Relaxed point defects in Ta3Si (P42/n)

Each is one defect in a periodic cell, named by the atoms that it adds and removes. Nearby atoms may have rearranged, and its site needn't be the most stable one. Unless it was free, the lattice is the bulk crystal's, which may come from another functional.

One Ta vacancy (Si16Ta47), relaxed in r2SCAN:
63
Lattice="0 0 10.3873 0 -10.1682 -5.1936 10.1682 0 5.1936" pbc="T T T"
Ta 2.759 -9.098 -2.724
Si 0.47 -7.941 -2.437
Ta 5.453 -9.523 -1.221
Si 2.858 -9.711 -0.171
Si 2.218 -5.543 -0.178
Ta 1.051 -7.831 0.144
Ta 4.028 -7.427 0.128
Ta 3.417 -3.574 1.127
Ta 1.68 -1.525 1.131
Ta 0.366 -4.445 1.226
Ta 9.566 -9.769 1.32
Ta 5.731 -5.452 1.374
Ta 6.603 -8.471 1.47
Ta 8.669 -6.744 1.458
Ta 2.784 -9.14 2.448
Si 5.536 -2.854 2.433
Ta 2.324 -6.14 2.459
Ta 7.812 -4.021 2.724
Si 4.609 -7.298 2.775
Si 0.546 -7.982 2.884
Ta 3.55 -1.67 3.716
Ta 4.417 -4.702 3.822
Ta 1.515 -3.44 3.75
Ta 0.642 -0.359 3.802
Ta 5.456 -9.517 3.977
Ta 6.755 -6.605 4.049
Ta 9.813 -5.723 3.953
Ta 8.509 -8.646 4.065
Si 2.777 -9.671 5.055
Si 2.152 -5.63 5.05
Ta 6.147 -2.735 5.062
Ta 9.103 -2.36 5.069
Ta 3.999 -7.437 5.361
Si 7.948 -4.645 5.356
Si 7.318 -0.443 5.363
Ta 3.404 -3.57 6.305
Ta 1.66 -1.503 6.331
Ta 0.359 -4.387 6.421
Ta 4.721 -0.647 6.413
Ta 9.53 -9.782 6.571
Ta 5.735 -5.468 6.556
Ta 6.606 -8.483 6.654
Ta 8.706 -6.767 6.676
Si 5.54 -2.863 7.619
Si 9.715 -2.212 7.615
Ta 2.33 -6.155 7.653
Ta 7.828 -4.016 7.914
Ta 7.434 -1.051 7.922
Si 4.629 -7.298 7.962
Ta 1.524 -3.395 8.922
Ta 3.584 -1.656 8.94
Ta 4.442 -4.718 9.006
Ta 0.638 -0.39 9.017
Ta 9.821 -5.762 9.174
Ta 8.507 -8.648 9.254
Ta 6.765 -6.612 9.256
Ta 9.106 -2.33 10.234
Ta 6.136 -2.73 10.252
Si 7.952 -4.619 10.539
Si 7.312 -0.449 10.554
Ta 4.709 -0.645 11.598
Si 9.692 -2.214 12.819
Ta 7.421 -1.046 13.121

One interstitial O atom (OSi16Ta48), relaxed in r2SCAN with the lattice free:
65
Lattice="-0.0149 -0.0046 10.3843 10.2345 -0.0072 5.1773 -0.0124 10.1812 5.1876" pbc="T T T"
Ta 2.728 1.055 2.5
Si 0.455 2.234 2.751
Ta 5.503 0.637 3.92
Si 2.246 4.617 5.029
Si 2.868 0.427 5.052
Ta 1.056 2.347 5.32
Ta 4.053 2.713 5.312
Ta 3.436 6.589 6.331
Ta 1.666 8.613 6.346
Ta 0.37 5.712 6.417
Ta 9.604 0.36 6.536
Ta 5.763 4.722 6.535
Ta 6.686 1.689 6.612
Ta 8.713 3.42 6.627
Si 5.577 7.328 7.599
Ta 2.619 1.091 7.651
Ta 2.345 4.015 7.674
Si 0.391 2.271 7.949
Si 4.662 2.874 7.913
Ta 7.862 6.14 7.889
Ta 1.532 6.762 8.922
Ta 3.584 8.497 8.891
Ta 4.459 5.46 8.991
Ta 0.619 9.803 9.003
Ta 9.862 4.438 9.142
Ta 5.578 0.705 9.151
Ta 8.563 1.544 9.237
Ta 6.802 3.595 9.222
Si 2.244 4.636 10.224
Ta 6.213 7.393 10.212
Ta 9.171 7.817 10.249
Si 2.75 0.469 10.329
Ta 1.012 2.397 10.503
Ta 4.034 2.717 10.479
Si 8.002 5.541 10.531
Si 7.369 9.712 10.504
Ta 3.417 6.617 11.527
Ta 1.605 8.615 11.482
Ta 4.827 9.488 11.508
Ta 0.357 5.727 11.599
Ta 9.585 0.368 11.741
Ta 5.749 4.709 11.734
Ta 6.636 1.673 11.812
Ta 8.677 3.416 11.817
Ta 2.347 4.016 12.841
Si 5.585 7.307 12.802
Si 9.773 7.915 12.808
Si 4.631 2.841 13.114
Ta 7.855 6.145 13.088
Ta 7.523 9.111 13.066
O 4.128 10.035 13.264
Ta 1.473 6.723 14.111
Ta 4.453 5.442 14.191
Ta 0.596 9.812 14.188
Ta 9.835 4.471 14.33
Ta 3.574 8.39 14.255
Ta 8.521 1.522 14.413
Ta 6.77 3.555 14.411
Ta 6.166 7.448 15.419
Ta 9.159 7.804 15.429
Si 7.96 5.538 15.711
Si 7.376 9.713 15.711
Ta 4.723 9.559 16.77
Si 9.738 7.929 18.001
Ta 7.472 9.117 18.27

One interstitial B atom (BSi16Ta48), relaxed in r2SCAN with the lattice free:
65
Lattice="-0.0097 -0.035 10.3185 10.1873 -0.0324 5.1494 -0.0198 10.2528 5.1241" pbc="T T T"
Ta 2.757 1.046 2.469
Si 0.465 2.224 2.739
Ta 5.453 0.616 3.939
Si 2.884 0.431 5.035
Si 2.208 4.632 4.985
Ta 1.065 2.339 5.284
Ta 4.025 2.746 5.256
Ta 3.396 6.618 6.275
Ta 1.674 8.703 6.268
Ta 0.363 5.758 6.362
Ta 9.572 0.346 6.499
Ta 5.751 4.742 6.502
Ta 6.628 1.691 6.574
Ta 8.68 3.406 6.599
Ta 2.724 1.074 7.632
Ta 2.31 4.048 7.607
Si 5.53 7.357 7.572
Ta 7.841 6.184 7.849
Si 0.433 2.218 7.887
Si 4.595 2.941 7.858
Ta 1.53 6.805 8.863
Ta 3.571 8.565 8.853
Ta 0.636 9.857 8.928
Ta 4.43 5.494 8.955
Ta 5.488 0.88 9.063
Ta 9.809 4.419 9.087
Ta 8.501 1.494 9.172
Ta 6.769 3.599 9.153
Si 2.83 0.453 10.173
Si 2.214 4.664 10.152
Ta 6.143 7.468 10.225
Ta 9.095 7.848 10.18
Ta 1.048 2.366 10.429
Si 7.314 9.776 10.435
Ta 3.988 2.772 10.455
Si 7.945 5.549 10.461
Ta 1.653 8.699 11.428
Ta 0.362 5.748 11.531
Ta 3.402 6.64 11.474
Ta 4.728 9.583 11.601
Ta 9.523 0.315 11.659
Ta 6.618 1.616 11.729
Ta 8.65 3.392 11.735
Ta 5.724 4.707 11.667
Si 9.743 7.937 12.713
Ta 2.344 3.997 12.75
Si 5.532 7.326 12.797
Si 4.641 2.817 13.041
Ta 7.828 6.132 12.994
Ta 7.488 9.142 12.975
Ta 1.436 6.731 14.025
Ta 3.428 8.504 14.024
Ta 4.399 5.412 14.089
Ta 0.584 9.864 14.092
Ta 9.821 4.417 14.226
B 5.568 8.986 14.166
Ta 8.494 1.484 14.328
Ta 6.763 3.555 14.333
Ta 9.094 7.821 15.321
Ta 6.19 7.246 15.373
Si 7.245 9.71 15.528
Si 8.018 5.486 15.636
Ta 4.728 9.523 16.564
Si 9.698 7.964 17.865
Ta 7.39 9.124 18.103

One interstitial Ni atom (NiSi16Ta48), relaxed in r2SCAN with the lattice free:
65
Lattice="0 0.0001 -10.5326 -10.16 0 5.2663 0 10.16 -5.2662" pbc="T T T"
Si -0.513 7.915 -13.331
Ta -2.734 9.249 -12.812
Ta -0.37 4.362 -11.722
Ta -4.019 7.423 -10.667
Ta -1.083 7.771 -10.667
Si -2.229 5.47 -10.28
Si -2.874 9.725 -10.28
Ta -6.797 6.592 -9.443
Ta -8.543 8.647 -9.413
Ta -5.47 9.528 -9.299
Ta -0.67 0.356 -9.12
Ta -4.482 4.678 -9.146
Ta -3.601 1.606 -9.032
Ta -1.547 3.352 -9.002
Si -4.679 7.274 -8.165
Si -0.424 7.92 -8.165
Ta -7.854 4.011 -8.069
Ta -2.378 6.129 -7.778
Ta -2.725 9.065 -7.777
Si -5.561 2.841 -7.728
Ta -8.702 6.706 -6.774
Ta -6.661 8.479 -6.809
Ta -5.787 5.415 -6.722
Ta -9.541 9.776 -6.669
Ta -4.733 0.672 -6.456
Ta -0.373 4.427 -6.509
Ta -1.67 1.547 -6.37
Ta -3.442 3.588 -6.405
Ta -4.203 7.415 -5.633
Ta -0.9 7.779 -5.633
Si -7.307 0.447 -5.451
Si -7.955 4.587 -5.45
Ta -9.125 2.295 -5.11
Ta -6.138 2.739 -5.11
Si -2.234 5.559 -5.114
Si -2.869 9.636 -5.114
Ta -8.466 8.602 -4.177
Ta -6.72 6.547 -4.146
Ta -5.47 9.479 -4.059
Ta -9.793 5.667 -4.033
Ni -2.551 7.597 -3.956
Ta -0.621 0.356 -3.879
Ta -4.433 4.678 -3.853
Ta -1.502 3.429 -3.766
Ta -3.556 1.683 -3.735
Ta -7.444 1.035 -2.782
Ta -7.818 3.999 -2.782
Si -4.59 7.28 -2.798
Si -9.711 2.206 -2.455
Si -5.552 2.828 -2.455
Ta -2.369 5.946 -2.279
Ta -8.601 6.716 -1.542
Ta -6.561 8.488 -1.507
Ta -9.476 9.779 -1.456
Ta -5.722 5.418 -1.403
Ta -4.73 0.607 -1.243
Ta -1.66 1.447 -1.139
Ta -3.433 3.487 -1.104
Si -7.32 0.438 -0.191
Si -7.943 4.596 -0.191
Ta -9.113 2.33 0.136
Ta -6.15 2.704 0.136
Ta -9.792 5.715 1.207
Ta -7.409 1.023 2.464
Si -9.702 2.193 2.804

One interstitial C atom (CSi16Ta48), relaxed in r2SCAN with the lattice free:
65
Lattice="-0.0153 0.0237 -10.3741 -10.1796 -0.0158 5.1717 0.0117 10.2036 5.1633" pbc="T T T"
Ta -0.654 0.361 -9.007
Ta -0.336 4.471 -6.482
Ta -4.747 0.661 -6.411
Ta -3.425 3.597 -6.35
Ta -1.708 1.523 -6.348
Si -7.377 0.491 -5.329
Ta -1.057 7.846 -5.346
Ta -6.176 2.768 -5.068
Si -2.222 5.561 -5.062
Ta -0.646 0.389 -3.818
Ta -3.547 1.688 -3.757
Ta -4.443 4.736 -3.839
Ta -1.493 3.44 -3.747
C -9.785 3.818 -3.287
Si -4.64 7.359 -2.777
Si -0.467 7.975 -2.785
Ta -7.448 1.052 -2.706
Ta -7.781 4.018 -2.715
Si -5.509 2.83 -2.46
Ta -2.359 6.181 -2.497
Ta -2.747 9.151 -2.495
Si -9.732 2.131 -2.402
Ta -8.644 6.809 -1.489
Ta -6.623 8.562 -1.475
Ta -5.704 5.496 -1.38
Ta -0.386 4.491 -1.273
Ta -4.709 0.631 -1.239
Ta -3.412 3.581 -1.159
Ta -1.677 1.536 -1.137
Si -7.324 0.453 -0.158
Si -7.949 4.656 -0.197
Ta -1.073 7.87 -0.165
Ta -4.025 7.481 -0.149
Ta -9.112 2.349 0.126
Ta -6.157 2.758 0.08
Si -2.236 5.576 0.137
Si -2.859 9.76 0.124
Ta -6.76 6.63 1.108
Ta -8.502 8.665 1.112
Ta -9.808 5.754 1.183
Ta -5.469 9.577 1.193
Ta -4.459 4.735 1.342
Ta -3.623 1.614 1.443
Ta -1.595 3.4 1.414
Ta -7.826 4.037 2.426
Si -4.634 7.359 2.405
Si -0.451 7.981 2.412
Ta -7.425 1.056 2.466
Si -5.55 2.87 2.736
Ta -2.37 6.182 2.689
Ta -2.731 9.152 2.675
Si -9.708 2.223 2.763
Ta -8.659 6.796 3.685
Ta -6.608 8.532 3.708
Ta -5.712 5.478 3.783
Ta -9.525 9.79 3.796
Si -7.899 4.675 4.959
Ta -4.015 7.439 5.032
Si -2.835 9.722 5.305
Ta -9.157 2.452 5.372
Ta -9.811 5.771 6.344
Ta -6.762 6.61 6.314
Ta -8.49 8.675 6.302
Ta -5.448 9.543 6.377
Ta -9.538 9.834 8.98

One interstitial H atom (HSi16Ta48), relaxed in r2SCAN with the lattice free:
65
Lattice="0 0 -10.3972 -10.1722 -0.0013 5.1986 0.0013 10.1758 -5.1986" pbc="T T T"
Si -0.461 7.941 -13.163
Ta -2.736 9.111 -12.871
Ta -0.38 4.434 -11.62
Ta -4.028 7.438 -10.526
Ta -1.056 7.823 -10.525
Si -2.235 5.543 -10.237
Si -2.856 9.715 -10.24
Ta -6.759 6.603 -9.266
Ta -8.507 8.649 -9.266
Ta -5.452 9.537 -9.187
Ta -0.648 0.366 -9.024
Ta -4.447 4.711 -9.024
Ta -3.565 1.666 -8.937
Ta -1.53 3.412 -8.937
Si -4.633 7.312 -7.965
Si -0.466 7.94 -7.955
Ta -7.83 4.021 -7.926
Ta -2.357 6.142 -7.672
Ta -2.746 9.113 -7.673
Si -5.547 2.849 -7.64
Ta -8.678 6.72 -6.702
Ta -6.588 8.532 -6.702
Ta -5.723 5.444 -6.579
Ta -9.542 9.808 -6.579
Ta -4.719 0.635 -6.429
Ta -0.376 4.442 -6.429
Ta -1.675 1.519 -6.34
Ta -3.42 3.558 -6.34
Si -7.324 0.452 -5.362
Si -7.945 4.622 -5.358
H -7.633 7.626 -5.376
Ta -4.037 7.43 -5.327
Ta -1.066 7.816 -5.327
Ta -9.116 2.346 -5.073
Ta -6.146 2.728 -5.075
Si -2.238 5.538 -5.041
Si -2.858 9.71 -5.039
Ta -9.815 5.719 -3.974
Ta -6.752 6.568 -4.016
Ta -8.514 8.684 -4.016
Ta -5.451 9.533 -3.974
Ta -0.652 0.368 -3.824
Ta -4.443 4.71 -3.824
Ta -3.569 1.666 -3.737
Ta -1.526 3.411 -3.737
Si -4.627 7.313 -2.756
Ta -7.437 1.055 -2.728
Ta -7.825 4.022 -2.726
Ta -2.347 6.14 -2.475
Si -9.72 2.227 -2.441
Si -5.546 2.851 -2.438
Ta -8.657 6.754 -1.46
Ta -6.609 8.498 -1.46
Ta -5.722 5.449 -1.368
Ta -9.544 9.803 -1.368
Ta -4.715 0.643 -1.223
Ta -1.677 1.517 -1.138
Ta -3.418 3.56 -1.138
Si -7.322 0.454 -0.16
Si -7.944 4.624 -0.164
Ta -9.121 2.348 0.124
Ta -6.151 2.73 0.125
Ta -9.814 5.715 1.21
Ta -7.442 1.054 2.472
Si -9.721 2.225 2.76

One interstitial N atom (NSi16Ta48), relaxed in r2SCAN with the lattice free:
65
Lattice="-0.0165 0.0301 -10.3709 -10.1713 -0.0161 5.169 0.0092 10.1992 5.1553" pbc="T T T"
Ta -0.653 0.375 -9.001
Ta -0.343 4.477 -6.48
Ta -4.744 0.671 -6.41
Ta -3.422 3.604 -6.359
Ta -1.706 1.532 -6.35
Ta -1.058 7.85 -5.351
Si -7.37 0.498 -5.328
Ta -6.176 2.778 -5.069
Si -2.224 5.567 -5.062
Ta -0.641 0.388 -3.822
Ta -3.542 1.693 -3.761
Ta -1.493 3.445 -3.753
Ta -4.443 4.74 -3.842
N -9.776 3.816 -3.258
Si -4.641 7.361 -2.779
Si -0.471 7.978 -2.793
Ta -7.455 1.061 -2.702
Ta -7.776 4.015 -2.721
Si -5.504 2.834 -2.462
Ta -2.361 6.186 -2.498
Ta -2.748 9.153 -2.5
Si -9.726 2.121 -2.397
Ta -8.642 6.81 -1.493
Ta -6.622 8.566 -1.478
Ta -5.7 5.494 -1.385
Ta -0.382 4.49 -1.275
Ta -4.706 0.635 -1.242
Ta -3.407 3.583 -1.158
Ta -1.675 1.539 -1.139
Si -7.324 0.455 -0.156
Si -7.943 4.661 -0.203
Ta -4.029 7.477 -0.151
Ta -1.074 7.865 -0.17
Ta -9.109 2.36 0.114
Ta -6.153 2.76 0.075
Si -2.233 5.579 0.132
Si -2.858 9.76 0.116
Ta -6.757 6.631 1.106
Ta -8.496 8.671 1.108
Ta -9.805 5.754 1.176
Ta -5.466 9.582 1.189
Ta -4.451 4.734 1.337
Ta -3.619 1.623 1.435
Ta -1.585 3.407 1.4
Ta -7.821 4.037 2.415
Si -4.632 7.36 2.403
Si -0.448 7.977 2.402
Ta -7.418 1.056 2.465
Si -5.548 2.871 2.731
Ta -2.367 6.177 2.684
Ta -2.726 9.151 2.666
Si -9.7 2.225 2.756
Ta -8.662 6.797 3.685
Ta -6.608 8.529 3.704
Ta -5.709 5.477 3.778
Ta -9.525 9.782 3.794
Si -7.904 4.673 4.938
Ta -4.015 7.438 5.028
Si -2.835 9.721 5.297
Ta -9.148 2.441 5.363
Ta -6.76 6.597 6.308
Ta -8.485 8.661 6.29
Ta -9.804 5.741 6.359
Ta -5.45 9.538 6.368
Ta -9.531 9.834 8.97
